Relaxed structures from a DFT study of the Frank partial of vacancy type in ZnTe (F-43m)

They can include metastable forms and reference structures, such as a clean host or a free molecule. Learned potentials proposed many of the starting structures, and made any amorphous part.

A clean dipole's atoms and cell (154 Te and 154 Zn atoms), relaxed in r2SCAN:
308
Lattice="22.8333 -22.9369 -2.1284 21.8598 22.9369 2.2447 0 0 8.6483" pbc="T T T"
Zn 11.05 -3.744 -0.169
Te 20.536 -19.754 0.011
Zn 23.091 -18.96 0.02
Te 23.208 -16.305 0.02
Zn 25.741 -15.488 0.025
Zn 18.226 -15.166 0.011
Te 25.789 -12.83 0.036
Te 18.273 -12.515 0.01
Zn 28.285 -11.943 0.041
Zn 20.805 -11.803 0.027
Zn 13.329 -11.198 -0.021
Te 20.834 -9.162 0.038
Te 13.349 -8.551 -0.048
Zn 15.913 -7.96 0.011
Zn 8.424 -7.116 -0.026
Zn 38.015 -6.574 0.042
Te 15.961 -5.338 0.007
Te 8.502 -4.445 -0.037
Te 38.031 -3.885 0.021
Zn 3.574 -3.199 -0.027
Te 3.786 -0.527 -0.027
Te 28.304 -9.285 0.06
Zn 23.34 -8.379 0.05
Zn 30.712 -8.221 0.096
Te 35.592 -7.902 0.062
Te 23.368 -5.743 0.076
Te 30.856 -5.599 0.051
Zn 25.851 -4.915 0.084
Zn 18.491 -4.677 0.068
Zn 40.612 -2.993 0.073
Te 25.906 -2.295 0.094
Te 18.592 -2.053 0.092
Zn 28.382 -1.474 0.085
Zn 21.088 -1.267 0.118
Te 40.825 -0.33 0.092
Zn 32.789 -3.735 0.222
Zn 16.256 2.365 0.386
Zn 31.877 -1.639 1.216
Te 13.634 1.947 1.392
Zn 12.298 -1.024 1.728
Te 12.187 -4.899 2.016
Te 14.521 -12.179 2.147
Te 9.587 -8.138 2.137
Zn 12.155 -7.551 2.095
Te 4.789 -4.158 2.133
Zn 7.358 -3.419 2.133
Zn 5.101 0.342 2.135
Te 24.366 -19.856 2.185
Zn 19.268 -18.83 2.169
Te 27.002 -16.361 2.194
Te 19.419 -16.162 2.171
Zn 29.509 -15.451 2.194
Zn 21.955 -15.404 2.183
Te 22.016 -12.75 2.188
Te 29.564 -12.755 2.205
Zn 24.53 -11.953 2.198
Zn 17.074 -11.547 2.173
Zn 31.935 -11.524 2.202
Te 24.545 -9.308 2.211
Te 17.102 -8.907 2.182
Te 32.085 -8.839 2.22
Zn 27.022 -8.458 2.214
Zn 19.638 -8.224 2.203
Zn 34.226 -7.151 2.178
Te 27.056 -5.834 2.236
Te 19.686 -5.593 2.229
Zn 29.493 -4.913 2.172
Zn 22.184 -4.812 2.242
Zn 14.767 -4.416 2.166
Te 34.417 -4.416 2.188
Zn 36.962 -2.898 2.241
Zn 17.418 -1.156 2.248
Te 7.561 -0.711 2.151
Te 36.976 -0.224 2.234
Zn 42.154 0.521 2.248
Te 32.399 0.675 2.244
Te 5.405 3.015 2.18
Te 34.9 3.849 2.241
Zn 7.987 3.897 2.174
Te 8 6.634 2.192
Te 37.544 7.104 2.243
Zn 10.318 8.056 2.206
Te 15.182 8.319 2.204
Te 22.588 8.371 2.241
Zn 32.609 8.512 2.233
Zn 25.115 9.138 2.243
Zn 17.647 9.303 2.224
Te 10.414 10.745 2.175
Te 32.617 11.161 2.23
Te 25.136 11.779 2.23
Te 17.644 11.947 2.213
Zn 12.657 12.29 2.205
Zn 27.689 12.479 2.227
Zn 20.164 12.822 2.221
Te 27.726 15.136 2.22
Te 20.204 15.47 2.22
Zn 22.753 16.289 2.222
Te 22.867 18.938 2.22
Te 29.565 -2.335 2.27
Te 22.261 -2.179 2.283
Te 14.831 -1.784 2.254
Zn 24.758 -1.373 2.274
Te 24.849 1.251 2.285
Zn 27.37 2.025 2.251
Zn 20.096 2.298 2.308
Zn 37.438 4.441 2.255
Te 27.455 4.641 2.263
Te 20.083 4.922 2.29
Zn 30.034 5.221 2.296
Zn 15.193 5.725 2.317
Zn 22.583 5.736 2.266
Te 30.049 7.874 2.252
Te 17.619 1.444 2.388
Te 12.726 4.571 2.402
Zn 34.861 1.299 3.242
Te 11.241 -1.271 4.087
Zn 11.057 -3.928 4.201
Te 13.919 1.56 4.175
Te 11.763 7.262 4.231
Te 20.531 -19.752 4.336
Zn 23.089 -18.961 4.348
Te 23.205 -16.307 4.349
Zn 18.228 -15.169 4.331
Te 18.277 -12.519 4.332
Zn 13.328 -11.183 4.302
Te 13.34 -8.532 4.275
Zn 30.688 -8.219 4.327
Zn 15.902 -7.939 4.34
Zn 8.409 -7.141 4.303
Te 8.481 -4.478 4.293
Zn 3.568 -3.202 4.292
Te 3.77 -0.529 4.288
Zn 8.915 0.112 4.31
Zn 1.277 0.424 4.299
Zn 4.097 3.908 4.329
Zn 25.737 -15.49 4.361
Te 25.782 -12.832 4.363
Zn 28.276 -11.948 4.366
Zn 20.808 -11.804 4.351
Te 28.289 -9.291 4.373
Te 20.84 -9.163 4.364
Zn 23.346 -8.38 4.378
Te 35.567 -7.872 4.354
Zn 38.006 -6.585 4.426
Te 23.379 -5.744 4.397
Te 30.742 -5.601 4.414
Te 15.947 -5.307 4.356
Zn 25.864 -4.917 4.399
Zn 18.485 -4.67 4.386
Zn 33.089 -4.507 4.396
Te 38.052 -3.896 4.439
Zn 40.633 -2.996 4.416
Te 25.947 -2.299 4.432
Te 18.551 -2.045 4.439
Zn 21.052 -1.256 4.433
Te 40.843 -0.336 4.412
Zn 38.337 0.616 4.395
Te 28.546 1.141 4.433
Zn 31.152 1.511 4.442
Te 9.246 2.815 4.378
Te 38.588 3.338 4.401
Te 31.234 4.206 4.423
Te 23.748 4.8 4.432
Zn 33.801 4.902 4.401
Zn 26.268 5.561 4.423
Te 33.783 7.544 4.4
Zn 36.355 8.1 4.404
Te 26.304 8.194 4.405
Te 18.873 8.453 4.398
Zn 13.825 8.924 4.362
Zn 28.863 8.855 4.403
Zn 21.384 9.285 4.404
Te 28.872 11.502 4.393
Te 13.959 11.597 4.359
Te 21.395 11.925 4.387
Zn 31.431 12.144 4.392
Zn 23.931 12.716 4.392
Zn 16.376 12.78 4.375
Te 23.982 15.364 4.383
Te 16.392 15.462 4.365
Zn 26.538 16.114 4.383
Zn 18.939 16.365 4.376
Te 19.033 19.017 4.37
Zn 21.608 19.851 4.378
Te 21.819 22.509 4.38
Zn 28.424 -1.436 4.45
Te 21.159 1.374 4.514
Zn 23.673 2.169 4.463
Zn 16.424 2.353 4.524
Te 16.419 4.941 4.474
Zn 18.892 5.831 4.45
Zn 13.915 -1.08 4.609
Zn 11.837 3.362 4.666
Zn 34.856 1.322 5.607
Zn 12.165 -7.54 6.439
Te 12.222 -4.902 6.389
Te 7.532 -0.715 6.437
Zn 5.085 0.337 6.446
Zn 10.33 7.942 6.357
Te 10.44 10.677 6.446
Te 24.374 -19.859 6.51
Zn 19.278 -18.821 6.499
Te 27.022 -16.375 6.517
Te 19.418 -16.155 6.497
Zn 29.553 -15.503 6.519
Zn 21.953 -15.397 6.509
Te 29.543 -12.815 6.524
Te 22.019 -12.744 6.514
Te 14.521 -12.179 6.466
Zn 24.532 -11.944 6.525
Zn 31.928 -11.676 6.495
Zn 17.074 -11.553 6.492
Te 24.56 -9.299 6.539
Te 31.895 -9.01 6.525
Te 17.102 -8.913 6.495
Zn 27.044 -8.446 6.546
Zn 19.635 -8.225 6.523
Te 9.594 -8.134 6.464
Zn 34.226 -7.922 6.542
Te 19.682 -5.594 6.547
Zn 14.788 -4.274 6.507
Te 4.778 -4.16 6.455
Te 34.194 -3.633 6.529
Zn 7.343 -3.416 6.454
Zn 36.805 -2.751 6.53
Te 5.394 3.008 6.486
Zn 7.98 3.86 6.548
Zn 30.036 5.23 6.544
Te 7.992 6.605 6.453
Te 15.139 8.205 6.529
Te 17.631 11.914 6.536
Zn 12.644 12.302 6.492
Zn 20.15 12.808 6.547
Te 27.714 15.122 6.548
Te 20.199 15.46 6.534
Zn 22.748 16.284 6.542
Te 22.861 18.935 6.538
Te 27.049 -5.822 6.567
Zn 29.465 -4.871 6.616
Zn 22.184 -4.818 6.559
Te 29.664 -2.306 6.59
Te 22.246 -2.186 6.586
Zn 24.737 -1.378 6.578
Zn 17.308 -1.192 6.595
Te 37.009 -0.118 6.589
Zn 42.149 0.525 6.581
Te 32.426 0.679 6.642
Te 24.877 1.244 6.605
Zn 27.389 2.03 6.617
Te 34.902 3.871 6.569
Zn 37.448 4.426 6.562
Te 27.459 4.646 6.583
Te 20.056 4.907 6.614
Zn 15.035 5.566 6.621
Zn 22.564 5.717 6.595
Te 37.549 7.095 6.563
Te 30.05 7.881 6.559
Te 22.584 8.356 6.564
Zn 32.611 8.514 6.568
Zn 25.111 9.127 6.565
Zn 17.59 9.255 6.556
Te 32.618 11.165 6.557
Te 25.13 11.769 6.554
Zn 27.683 12.466 6.558
Zn 19.893 2.278 6.666
Te 17.373 1.456 6.777
Te 14.806 -1.706 6.9
Te 13.021 3.885 6.916
Zn 32.207 -1.818 7.317
Te 11.252 -1.099 8.097
Zn 8.928 -0.1 8.632
Zn 1.288 0.422 8.626
Te 11.544 7.446 8.618
Te 9.279 3.024 8.702
Te 38.594 3.371 8.742
Zn 4.11 3.898 8.654
Te 31.192 4.328 8.743
Zn 11.35 4.769 8.69
Zn 33.774 4.869 8.734
Zn 26.28 5.569 8.746
Te 33.795 7.528 8.726
Zn 36.362 8.099 8.722
Te 26.305 8.199 8.73
Te 18.875 8.443 8.716
Zn 28.868 8.836 8.73
Zn 13.839 8.899 8.676
Zn 21.385 9.281 8.721
Te 28.876 11.491 8.719
Te 13.928 11.594 8.67
Te 21.393 11.922 8.71
Zn 31.431 12.15 8.718
Zn 23.929 12.714 8.714
Zn 16.361 12.751 8.693
Te 16.433 15.431 8.687
Te 23.975 15.362 8.707
Zn 26.53 16.114 8.707
Zn 18.966 16.362 8.699
Te 19.055 19.015 8.702
Zn 21.623 19.855 8.704
Te 21.819 22.513 8.709
Zn 38.333 0.678 8.757
Te 28.596 1.126 8.76
Te 21.188 1.366 8.77
Zn 31.209 1.715 8.761
Zn 23.689 2.17 8.757
Te 23.759 4.801 8.754
Te 16.4 4.941 8.801
Zn 18.888 5.816 8.781

A clean dipole's atoms and cell (154 Te and 154 Zn atoms), relaxed in r2SCAN:
308
Lattice="22.5585 -23.0419 -2.2096 21.9808 23.0419 2.2787 0 0 8.6483" pbc="T T T"
Zn 10.948 -3.897 -0.193
Te 20.339 -19.816 -0.05
Te 15.548 -15.861 -0.053
Zn 13.207 -11.25 -0.065
Te 13.255 -8.627 -0.094
Zn 8.316 -7.225 -0.055
Te 8.398 -4.587 -0.056
Zn 22.93 -19.034 -0.042
Te 23.072 -16.383 -0.029
Zn 25.64 -15.592 -0.015
Zn 18.119 -15.201 -0.038
Te 25.682 -12.924 0.001
Te 18.171 -12.57 -0.027
Zn 28.212 -12.095 0.023
Zn 20.717 -11.845 -0.016
Te 28.183 -9.391 0.037
Te 20.733 -9.207 -0.002
Zn 23.244 -8.43 0.012
Zn 15.815 -7.996 -0.034
Te 35.394 -7.718 0.02
Zn 37.824 -6.528 0
Te 23.261 -5.785 0.034
Te 30.694 -5.581 0.025
Te 15.867 -5.387 -0.038
Zn 25.741 -4.969 0.046
Zn 18.381 -4.667 0.016
Te 37.857 -3.792 -0.004
Zn 3.535 -3.255 -0.047
Zn 40.458 -2.962 0.032
Te 18.476 -2.043 0.015
Te 40.661 -0.279 0.049
Zn 30.545 -8.232 0.088
Zn 32.659 -3.828 0.135
Te 25.79 -2.331 0.055
Zn 28.243 -1.496 0.057
Zn 20.96 -1.258 0.058
Te 13.607 1.439 1.02
Zn 31.752 -1.737 1.162
Zn 12.469 -1.013 1.456
Te 12.117 -5.022 1.981
Te 24.148 -19.966 2.122
Zn 19.147 -18.847 2.11
Te 26.886 -16.494 2.145
Te 19.289 -16.202 2.122
Zn 21.854 -15.452 2.134
Te 21.915 -12.803 2.148
Te 14.406 -12.239 2.101
Zn 16.969 -11.585 2.129
Zn 31.869 -11.592 2.101
Te 17.002 -8.959 2.142
Te 9.488 -8.245 2.108
Zn 12.055 -7.637 2.057
Te 4.712 -4.241 2.118
Zn 7.291 -3.52 2.116
Te 7.495 -0.853 2.118
Zn 5.082 0.24 2.122
Zn 29.474 -15.679 2.176
Te 29.511 -12.931 2.16
Zn 24.452 -12.028 2.167
Te 24.436 -9.371 2.177
Te 31.92 -8.818 2.194
Zn 26.922 -8.546 2.189
Zn 19.535 -8.247 2.159
Zn 34.019 -7.187 2.161
Te 26.944 -5.894 2.202
Te 19.577 -5.616 2.177
Zn 29.347 -4.912 2.155
Zn 22.072 -4.831 2.196
Zn 14.702 -4.562 2.178
Te 34.236 -4.293 2.163
Zn 36.651 -2.968 2.203
Te 29.446 -2.32 2.245
Te 22.145 -2.191 2.226
Zn 24.629 -1.389 2.23
Zn 17.281 -1.14 2.178
Te 36.829 -0.139 2.205
Te 32.256 0.631 2.231
Zn 42.027 0.574 2.209
Te 24.734 1.245 2.241
Zn 34.728 1.377 2.193
Zn 27.226 2.05 2.222
Zn 19.934 2.315 2.241
Te 5.389 2.905 2.176
Zn 8.003 3.672 2.186
Te 34.859 3.956 2.231
Zn 37.444 4.559 2.224
Te 27.327 4.661 2.243
Zn 22.415 5.753 2.243
Te 8.115 6.383 2.216
Zn 10.687 7.177 2.248
Te 29.994 7.911 2.245
Te 15.128 8.445 2.246
Te 22.532 8.391 2.243
Zn 32.546 8.557 2.233
Zn 25.04 9.164 2.241
Zn 17.575 9.365 2.247
Te 10.699 10.868 2.239
Te 32.617 11.18 2.23
Te 25.124 11.8 2.239
Te 17.676 12.049 2.246
Zn 27.667 12.5 2.233
Zn 20.178 12.89 2.242
Te 27.739 15.141 2.231
Te 20.255 15.561 2.247
Zn 22.801 16.354 2.242
Te 22.935 19.011 2.243
Te 14.804 -1.984 2.316
Te 17.469 1.473 2.264
Te 12.242 4.909 2.277
Te 19.923 4.948 2.253
Zn 29.871 5.291 2.259
Zn 14.773 5.802 2.269
Zn 12.672 12.561 2.254
Te 11.209 -1.344 3.842
Te 13.736 1.652 3.861
Zn 11.007 -3.958 4.139
Te 13.25 -8.627 4.233
Te 20.332 -19.814 4.275
Zn 22.921 -19.033 4.281
Te 23.074 -16.382 4.296
Te 15.553 -15.864 4.271
Zn 25.645 -15.594 4.309
Zn 18.121 -15.197 4.282
Te 25.702 -12.927 4.323
Te 18.169 -12.566 4.289
Zn 28.249 -12.108 4.333
Zn 20.714 -11.842 4.308
Zn 13.205 -11.249 4.26
Te 28.179 -9.408 4.339
Te 20.735 -9.203 4.321
Zn 23.246 -8.425 4.341
Zn 30.539 -8.26 4.31
Zn 15.814 -8.02 4.326
Te 35.363 -7.721 4.344
Zn 8.326 -7.215 4.275
Zn 18.383 -4.677 4.341
Te 8.429 -4.573 4.268
Zn 3.526 -3.258 4.281
Te 3.727 -0.592 4.281
Zn 8.898 -0.046 4.272
Zn 1.284 0.423 4.297
Zn 38.245 0.808 4.347
Zn 4.193 3.876 4.346
Zn 37.8 -6.54 4.386
Te 23.27 -5.78 4.353
Te 30.593 -5.61 4.383
Te 15.874 -5.413 4.372
Zn 25.753 -4.965 4.364
Zn 32.915 -4.523 4.358
Te 37.872 -3.802 4.388
Zn 40.471 -2.96 4.364
Te 25.833 -2.326 4.388
Te 18.451 -2.053 4.367
Zn 28.277 -1.432 4.415
Zn 20.934 -1.255 4.385
Te 40.659 -0.277 4.368
Te 28.446 1.153 4.4
Te 21.038 1.382 4.444
Zn 31.005 1.65 4.407
Zn 23.533 2.177 4.42
Zn 16.214 2.464 4.357
Te 9.197 2.65 4.364
Zn 11.737 3.504 4.385
Te 38.538 3.462 4.38
Te 31.102 4.277 4.404
Te 23.608 4.812 4.414
Zn 33.621 4.959 4.392
Te 16.188 5.059 4.394
Zn 26.111 5.589 4.409
Zn 18.677 5.877 4.399
Te 33.762 7.567 4.392
Te 26.239 8.212 4.405
Zn 36.338 8.175 4.389
Te 18.835 8.514 4.405
Zn 28.78 8.888 4.402
Zn 13.859 9.226 4.413
Zn 21.325 9.325 4.405
Te 28.858 11.517 4.398
Te 14.031 11.892 4.399
Te 21.407 11.978 4.402
Zn 31.414 12.167 4.393
Zn 23.927 12.759 4.402
Zn 16.448 12.935 4.414
Te 24.014 15.409 4.401
Te 16.472 15.644 4.406
Zn 26.568 16.148 4.395
Zn 19.017 16.48 4.406
Te 19.127 19.153 4.405
Zn 21.717 19.953 4.404
Te 21.921 22.616 4.411
Zn 13.779 -0.969 4.547
Te 11.795 7.684 4.516
Te 12.138 -4.991 6.333
Te 24.145 -19.97 6.44
Zn 19.148 -18.843 6.439
Te 19.288 -16.197 6.446
Te 14.407 -12.24 6.424
Te 9.505 -8.233 6.433
Zn 12.075 -7.605 6.385
Te 4.711 -4.247 6.437
Zn 7.287 -3.513 6.429
Te 7.486 -0.847 6.403
Zn 5.093 0.27 6.424
Te 26.88 -16.503 6.474
Zn 29.465 -15.692 6.485
Zn 21.855 -15.448 6.457
Te 29.478 -12.956 6.52
Te 21.919 -12.799 6.468
Zn 24.458 -12.021 6.48
Zn 16.975 -11.611 6.457
Te 24.455 -9.364 6.499
Te 17.016 -8.991 6.472
Te 31.713 -8.96 6.53
Zn 26.953 -8.541 6.512
Zn 19.539 -8.25 6.483
Zn 34.012 -7.851 6.52
Te 26.939 -5.885 6.53
Te 19.583 -5.621 6.503
Zn 22.078 -4.839 6.518
Zn 14.678 -4.272 6.471
Te 34.026 -3.571 6.468
Zn 36.62 -2.779 6.502
Te 22.141 -2.201 6.536
Zn 24.618 -1.395 6.538
Zn 17.188 -1.156 6.507
Te 36.869 -0.047 6.535
Zn 42.019 0.577 6.535
Te 5.439 2.942 6.503
Zn 37.454 4.553 6.549
Te 8.187 6.516 6.542
Zn 31.822 -11.658 6.612
Zn 29.322 -4.872 6.575
Te 29.528 -2.29 6.551
Te 32.264 0.671 6.608
Te 24.766 1.237 6.562
Zn 34.729 1.412 6.574
Te 17.231 1.498 6.598
Zn 27.251 2.051 6.584
Zn 19.739 2.313 6.583
Zn 8.088 3.743 6.55
Te 12.883 3.983 6.64
Te 34.862 3.985 6.557
Te 27.336 4.661 6.567
Te 19.867 4.95 6.582
Zn 29.878 5.29 6.554
Zn 14.864 5.738 6.601
Zn 22.375 5.739 6.575
Te 29.997 7.909 6.557
Zn 10.413 8.224 6.572
Te 15.141 8.409 6.582
Te 22.521 8.382 6.57
Zn 32.549 8.552 6.556
Zn 25.031 9.16 6.566
Zn 17.574 9.347 6.573
Te 10.488 10.984 6.567
Te 32.618 11.176 6.554
Te 25.123 11.798 6.565
Te 17.689 12.035 6.564
Zn 12.705 12.466 6.555
Zn 27.666 12.503 6.562
Zn 20.184 12.888 6.567
Te 27.746 15.147 6.558
Te 20.257 15.558 6.56
Zn 22.801 16.353 6.561
Te 22.929 19.01 6.565
Te 14.697 -1.703 6.819
Zn 32.043 -1.86 7.302
Te 11.093 -1.33 7.995
Te 3.749 -0.59 8.595
Zn 8.871 -0.121 8.608
Zn 1.297 0.417 8.62
Te 11.796 7.68 8.63
Zn 38.251 0.806 8.72
Te 28.47 1.12 8.732
Te 21.054 1.381 8.697
Zn 23.544 2.178 8.711
Te 9.213 2.611 8.701
Te 38.54 3.462 8.717
Zn 4.185 3.869 8.658
Te 31.088 4.347 8.733
Te 23.62 4.814 8.726
Zn 33.625 4.967 8.724
Zn 26.12 5.599 8.727
Te 33.765 7.575 8.72
Te 26.245 8.219 8.727
Zn 36.34 8.177 8.71
Te 18.815 8.481 8.739
Zn 28.79 8.882 8.724
Zn 13.848 9.239 8.738
Zn 21.307 9.308 8.732
Te 28.867 11.515 8.721
Te 14.022 11.906 8.734
Te 21.398 11.965 8.73
Zn 31.421 12.178 8.716
Zn 23.919 12.753 8.726
Zn 16.453 12.914 8.719
Te 24.005 15.404 8.725
Te 16.519 15.617 8.723
Zn 26.56 16.143 8.719
Zn 19.048 16.483 8.726
Te 19.14 19.155 8.733
Zn 21.725 19.957 8.731
Te 21.917 22.62 8.739
Zn 31.024 1.751 8.752
Te 16.141 4.965 8.8
Zn 18.632 5.831 8.765
Zn 16.085 2.341 8.855
Zn 11.809 3.338 8.912
